Relaxed surfaces of NbPSi (Pnma)

Miller indices refer to the conventional cell with roughly a = 6.3 Å, b = 3.4 Å, c = 8.4 Å. A slab's termination, or an adsorbate's site, needn't be the most stable one. Unless it was free, the lattice is the bulk crystal's, which may come from another functional.

A (101) slab (8 Nb, 8 P and 8 Si atoms), relaxed in RPBE:
24
Lattice="3.4114 0 0 0 10.6848 0 0 0 24.5197" pbc="T T F"
P 2.559 3.838 7.542
Nb 0.853 2.034 7.695
P 0.853 10.155 8.419
Si 2.559 6.972 8.729
Nb 0.853 4.897 9.218
Si 2.559 0.936 9.306
Si 0.853 2.479 10.192
Nb 2.559 9.22 10.252
Si 0.853 7.218 10.439
P 2.559 4.144 11.07
Nb 2.559 1.467 11.95
P 0.853 10.166 12.107
P 2.559 7.578 12.413
Nb 0.853 5.593 12.569
P 0.853 2.915 13.45
Si 2.559 10.526 14.081
Si 2.559 4.58 14.327
Nb 0.853 8.524 14.268
Si 0.853 6.123 15.214
Nb 2.559 2.162 15.302
Si 0.853 0.088 15.791
P 2.559 7.589 16.1
Nb 2.559 5.025 16.824
P 0.853 3.222 16.978

A (101) slab with H added as an adsorbate (1 H, 16 Nb, 16 P and 16 Si atoms), relaxed in RPBE with the first 24 atoms held:
49
Lattice="6.8227 0 0 0 10.6848 0 0 0 24.5197" pbc="T T F"
P 2.559 3.838 6.292
P 5.97 3.838 6.292
Nb 0.853 2.034 6.445
Nb 4.264 2.034 6.445
P 0.853 10.155 7.169
P 4.264 10.155 7.169
Si 2.559 6.972 7.479
Si 5.97 6.972 7.479
Nb 0.853 4.897 7.968
Nb 4.264 4.897 7.968
Si 2.559 0.936 8.056
Si 5.97 0.936 8.056
Si 0.853 2.479 8.942
Si 4.264 2.479 8.942
Nb 2.559 9.22 9.002
Nb 5.97 9.22 9.002
Si 0.853 7.218 9.189
Si 4.264 7.218 9.189
P 2.559 4.144 9.82
P 5.97 4.144 9.82
Nb 2.559 1.467 10.7
Nb 5.97 1.467 10.7
P 0.853 10.166 10.857
P 4.264 10.166 10.857
P 2.558 7.579 11.16
P 5.971 7.579 11.16
Nb 0.853 5.589 11.31
Nb 4.264 5.591 11.333
P 0.853 2.909 12.203
P 4.264 2.922 12.193
Si 2.561 10.525 12.828
Si 5.967 10.525 12.828
Nb 0.853 8.534 13.02
Nb 4.264 8.51 13.019
Si 2.553 4.579 13.08
Si 5.975 4.579 13.08
Si 0.853 6.121 13.916
Nb 2.575 2.165 14.048
Nb 5.954 2.165 14.048
Si 4.264 6.11 13.998
Si 0.853 0.104 14.534
Si 4.264 0.086 14.538
P 2.56 7.599 14.838
P 5.968 7.599 14.838
Nb 2.464 5.027 15.601
Nb 6.065 5.027 15.601
P 0.853 3.088 15.744
P 4.264 3.255 15.78
H 0.853 5.667 16.562

A (101) slab with H added as an adsorbate (1 H, 16 Nb, 16 P and 16 Si atoms), relaxed in RPBE with the first 24 atoms held:
49
Lattice="6.8227 0 0 0 10.6848 0 0 0 24.5197" pbc="T T F"
P 2.559 3.838 6.292
P 5.97 3.838 6.292
Nb 0.853 2.034 6.445
Nb 4.264 2.034 6.445
P 0.853 10.155 7.169
P 4.264 10.155 7.169
Si 2.559 6.972 7.479
Si 5.97 6.972 7.479
Nb 0.853 4.897 7.968
Nb 4.264 4.897 7.968
Si 2.559 0.936 8.056
Si 5.97 0.936 8.056
Si 0.853 2.479 8.942
Si 4.264 2.479 8.942
Nb 2.559 9.22 9.002
Nb 5.97 9.22 9.002
Si 0.853 7.218 9.189
Si 4.264 7.218 9.189
P 2.559 4.144 9.82
P 5.97 4.144 9.82
Nb 2.559 1.467 10.7
Nb 5.97 1.467 10.7
P 0.853 10.166 10.857
P 4.264 10.166 10.857
P 2.553 7.577 11.147
P 5.975 7.577 11.147
Nb 0.853 5.586 11.3
Nb 4.264 5.593 11.307
P 0.853 2.93 12.182
P 4.264 2.926 12.172
Si 2.58 10.522 12.862
Si 5.948 10.522 12.862
Nb 0.853 8.51 12.964
Nb 4.264 8.524 13.004
Si 2.558 4.601 13.062
Si 5.971 4.601 13.062
Si 0.853 6.139 13.933
Nb 2.572 2.201 14.041
Nb 5.957 2.201 14.041
Si 4.264 6.144 13.958
Si 0.853 0.123 14.537
Si 4.264 0.123 14.574
P 2.545 7.622 14.829
P 5.983 7.622 14.829
Nb 2.553 5.04 15.557
Nb 5.975 5.04 15.557
P 0.853 3.206 15.697
P 4.264 3.255 15.722
H 0.853 10.407 15.979
